Relaxed surfaces of ScHf7In8Au8 (F-43m)

Miller indices refer to the conventional cell with roughly a = 12.8 Å. A slab's termination, or an adsorbate's site, needn't be the most stable one. Unless it was free, the lattice is the bulk crystal's, which may come from another functional.

A (111) slab (16 Au, 14 Hf, 16 In and 2 Sc atoms), relaxed in r2SCAN with the first 24 atoms held:
48
Lattice="9.1056 0 0 -4.5528 7.8857 0 0 0 28.0183" pbc="T T F"
In 0 2.62 11.23
In 4.553 2.629 11.224
In -2.284 6.576 11.23
In 2.284 6.576 11.23
Au 2.3 1.328 12.143
Au 6.806 1.328 12.143
Au 4.553 5.23 12.143
Au 0 5.257 12.148
Sc 0 0 13.082
Hf -2.275 3.944 13.084
Hf 2.275 3.944 13.084
Hf 0 7.884 13.084
In 2.269 1.31 14.935
In 6.837 1.31 14.935
In 0 5.257 14.941
In 4.553 5.266 14.935
Au 0 0 15.899
Au 4.553 0.005 15.872
Au 2.281 3.94 15.872
Au 6.825 3.94 15.872
Hf 0 2.63 16.799
Hf 4.553 2.629 16.8
Hf -2.275 6.571 16.799
Hf 2.275 6.571 16.799
In 0 0 7.692
In 4.553 0.002 7.696
In 2.278 3.942 7.696
In 6.827 3.942 7.696
Au 0 2.631 8.459
Au 4.553 2.629 8.46
Au -2.274 6.57 8.459
Au 2.274 6.57 8.459
Hf 2.272 1.312 9.322
Hf 6.833 1.312 9.322
Hf 0 5.257 9.32
Hf 4.553 5.262 9.322
In 0 0 18.638
In -2.259 3.953 18.645
In 2.259 3.953 18.645
In 0 7.866 18.645
Au 0 2.61 19.675
Au 4.553 2.629 19.677
Au -2.293 6.581 19.675
Au 2.293 6.581 19.675
Hf 2.281 1.317 20.287
Hf 6.825 1.317 20.287
Hf 4.553 5.252 20.287
Sc 0 5.257 20.393

A (111) slab (16 Au, 14 Hf, 16 In and 2 Sc atoms), relaxed in r2SCAN with the first 24 atoms held:
48
Lattice="9.1056 0 0 -4.5528 7.8857 0 0 0 28.0107" pbc="T T F"
In 2.269 1.31 11.211
In 6.837 1.31 11.211
In 0 5.257 11.217
In 4.553 5.266 11.211
Au 4.553 0.005 12.148
Au 2.281 3.94 12.148
Au 6.825 3.94 12.148
Au 0 0 12.176
Hf 0 2.63 13.075
Hf 4.553 2.629 13.076
Hf -2.275 6.571 13.075
Hf 2.275 6.571 13.075
In 0 0 14.935
In -2.269 3.947 14.941
In 2.269 3.947 14.941
In 0 7.877 14.941
Au 0 2.601 15.854
Au 4.553 2.629 15.859
Au -2.3 6.585 15.854
Au 2.3 6.585 15.854
Hf 2.278 1.315 16.795
Hf 6.828 1.315 16.795
Sc 0 5.257 16.793
Hf 4.553 5.255 16.795
In 4.553 2.629 7.608
In 0 2.627 7.679
In -2.278 6.572 7.679
In 2.278 6.572 7.679
Au 2.293 1.324 8.422
Au 6.812 1.324 8.422
Au 4.553 5.238 8.422
Au 0 5.257 8.459
Sc 0 0 9.334
Hf -2.275 3.944 9.32
Hf 2.275 3.944 9.32
Hf 0 7.884 9.32
In 0 2.643 18.616
In 4.553 2.629 18.62
In -2.264 6.564 18.616
In 2.264 6.564 18.616
Au 2.274 1.313 19.7
Au 6.831 1.313 19.7
Au 4.553 5.26 19.7
Au 0 5.257 19.768
Hf 0 0 20.296
Hf 4.553 0.002 20.301
Hf 2.278 3.942 20.301
Hf 6.827 3.942 20.301

A (100) slab (16 Au, 14 Hf, 16 In and 2 Sc atoms), relaxed in r2SCAN with the first 20 atoms held:
48
Lattice="9.1056 0 0 0 9.1056 0 0 0 27.8971" pbc="T T F"
Sc 0 0 12.332
Hf 4.553 0 12.334
In 2.269 2.269 12.332
In 6.837 2.269 12.332
Hf 0 4.553 12.33
Hf 4.553 4.553 12.332
In 2.269 6.837 12.332
In 6.837 6.837 12.332
Au 4.553 2.281 13.939
Au 4.553 6.825 13.939
Au 0 2.3 13.958
Au 0 6.806 13.958
In 0 0 15.54
In 4.553 0 15.551
Hf 2.278 2.275 15.551
Hf 6.828 2.275 15.551
In 0 4.553 15.551
In 4.553 4.553 15.562
Hf 2.278 6.831 15.551
Hf 6.828 6.831 15.551
Au 0 6.835 7.753
Au 4.553 6.811 7.801
In 4.553 0.265 8.883
In 0 4.334 8.946
In 4.553 4.285 8.949
In 0 0.217 8.957
Hf 2.216 2.272 9.176
Hf 6.89 2.272 9.176
Hf 2.26 6.831 9.236
Hf 6.846 6.831 9.236
Au 2.322 0.013 10.709
Au 6.783 0.013 10.709
Au 2.282 4.539 10.736
Au 6.823 4.539 10.736
Au 2.264 4.575 17.149
Au 6.841 4.575 17.149
Au 2.271 9.092 17.14
Au 6.835 9.092 17.14
In 2.299 2.282 18.748
In 6.807 2.282 18.748
Hf 0 4.879 18.715
Sc 4.553 4.873 18.739
Hf 0 8.829 18.71
Hf 4.553 8.778 18.699
In 2.259 6.847 18.953
In 6.846 6.847 18.953
Au 0 2.299 20.07
Au 4.553 2.037 20.154

A (311) slab (24 Au, 21 Hf, 24 In and 3 Sc atoms), relaxed in r2SCAN with the first 32 atoms held:
72
Lattice="9.1056 0 0 -4.5528 15.1 0 0 0 26.1692" pbc="T T F"
Sc 0 0 10.902
Hf 4.553 -0.001 10.904
Hf -2.275 7.549 10.901
Hf 2.275 7.549 10.901
Au 2.281 4.803 11.39
Au 6.825 4.803 11.39
Au 4.553 12.326 11.392
Au 0 12.352 11.383
In 2.269 2.052 11.869
In 6.837 2.052 11.869
In 0 9.604 11.883
In 4.553 9.609 11.873
Hf 0 4.119 12.841
Hf 4.553 4.118 12.843
Hf -2.275 11.669 12.844
Hf 2.275 11.669 12.844
Au 4.553 1.378 13.328
Au -2.3 8.93 13.314
Au 2.3 8.93 13.314
Au 0 1.387 13.354
In 2.269 6.184 13.817
In 6.837 6.184 13.817
In 0 13.727 13.814
In 4.553 13.732 13.804
Hf 2.278 0.685 14.784
Hf 6.828 0.685 14.784
Sc 0 8.236 14.785
Hf 4.553 8.235 14.787
Au 0 5.462 15.275
Au 4.553 5.488 15.265
Au -2.281 13.04 15.273
Au 2.281 13.04 15.273
Au 0 4.024 7.571
Au 4.553 4.036 7.605
Au -2.277 11.575 7.612
Au 2.277 11.575 7.612
In 4.553 1.358 8.014
In -2.275 8.893 8.049
In 2.275 8.893 8.049
In 0 1.344 8.074
Hf 2.264 3.445 8.976
Hf 6.842 3.445 8.976
Hf 0 10.981 8.979
Hf 4.553 11.002 8.99
Au 2.306 0.757 9.465
Au 6.799 0.757 9.465
Au 0 8.288 9.492
Au 4.553 8.294 9.487
In 0 5.565 9.883
In 4.553 5.575 9.887
In -2.283 13.137 9.886
In 2.283 13.137 9.886
In 0 2.762 15.841
In 4.553 2.754 15.844
In -2.264 10.308 15.837
In 2.264 10.308 15.837
Hf 2.277 4.609 16.789
Hf 6.828 4.609 16.789
Hf 4.553 12.127 16.772
Hf 0 12.177 16.764
Hf 2.307 7.547 16.937
Hf 6.799 7.547 16.937
Hf 4.553 15.084 16.9
Sc 4.553 0.109 17.22
Au 2.25 1.737 17.228
Au 6.856 1.737 17.228
Au 0 9.254 17.214
Au 4.553 9.271 17.253
In 0 6.245 18.159
In 4.553 6.173 18.199
In -2.31 13.711 18.174
In 2.31 13.711 18.174

A (331) slab (32 Au, 28 Hf, 32 In and 4 Sc atoms), relaxed in r2SCAN with the first 36 atoms held:
96
Lattice="9.1056 0 0 4.5528 19.8452 0 0 0 27.5595" pbc="T T F"
In 2.269 0.52 11.926
In 6.837 0.52 11.926
In 4.553 10.434 11.936
In 9.106 10.445 11.934
Au 2.253 8.894 12.299
Au 6.853 8.894 12.299
Au 4.553 18.79 12.33
Au 9.106 18.805 12.307
Sc 4.553 7.311 12.672
Hf 9.106 7.309 12.673
Hf 6.831 17.234 12.671
Hf 11.381 17.234 12.671
In 4.553 4.189 13.409
In 9.106 4.178 13.411
In 6.837 14.102 13.419
In 11.374 14.102 13.419
Au 2.281 2.608 13.781
Au 6.825 2.608 13.781
Au 4.553 12.536 13.775
Au 9.106 12.512 13.761
Hf 4.553 1.044 14.15
Hf 9.106 1.047 14.149
Hf 6.828 10.967 14.151
Hf 11.384 10.967 14.151
In 2.284 7.832 14.881
In 6.821 7.832 14.881
In 9.106 17.746 14.891
In 4.553 17.756 14.888
Au 4.553 6.256 15.284
Au 9.106 6.271 15.261
Au 6.806 16.206 15.254
Au 11.406 16.206 15.254
Hf 2.275 4.7 15.625
Hf 6.831 4.7 15.625
Hf 4.553 14.621 15.627
Sc 9.106 14.623 15.627
In 4.553 9.173 7.664
In 9.106 9.177 7.664
Au 2.275 7.64 7.958
Au 6.831 7.64 7.958
Hf 4.553 6.156 8.311
Hf 9.106 6.165 8.322
In 4.553 3.148 8.677
In 9.106 3.145 8.821
In 6.831 12.905 9.203
In 11.38 12.905 9.203
Au 2.301 1.618 9.399
Au 6.804 1.618 9.399
Au 4.553 11.397 9.36
Au 9.106 11.397 9.36
Hf 2.28 9.851 9.633
Hf 6.826 9.851 9.633
Hf 4.553 0.171 9.826
Sc 9.106 0.196 9.806
In 2.296 6.75 10.539
In 6.81 6.75 10.539
In 9.106 16.651 10.517
In 4.553 16.594 10.628
Au 4.553 5.145 10.813
Au 9.106 5.207 10.846
Au 6.84 15.131 10.861
Au 11.372 15.131 10.861
Hf 4.553 13.568 11.133
Hf 9.106 13.583 11.141
Hf 2.268 3.657 11.193
Hf 6.837 3.657 11.193
In 4.553 11.433 16.298
In 9.106 11.473 16.318
In 2.26 1.541 16.357
In 6.845 1.541 16.357
Au 6.837 9.925 16.73
Au 11.375 9.925 16.73
Au 4.553 19.762 16.813
Au 9.106 19.776 16.82
Hf 6.831 18.303 16.992
Hf 11.38 18.303 16.992
Hf 4.553 8.35 17.098
Hf 9.106 8.353 17.103
In 9.106 5.129 17.789
In 4.553 5.163 17.791
In 6.82 15.028 17.862
In 11.391 15.028 17.862
Au 4.553 13.439 18.133
Au 9.106 13.464 18.211
Au 2.294 3.602 18.289
Au 6.812 3.602 18.289
Hf 4.553 2.128 18.372
Sc 9.106 2.089 18.477
Hf 6.817 11.999 18.503
Hf 11.394 11.999 18.503
In 2.275 8.901 19.381
In 6.83 8.901 19.381
Au 9.106 7.249 19.6
Au 4.553 7.254 19.608
Hf 2.273 5.835 19.82
Hf 6.833 5.835 19.82
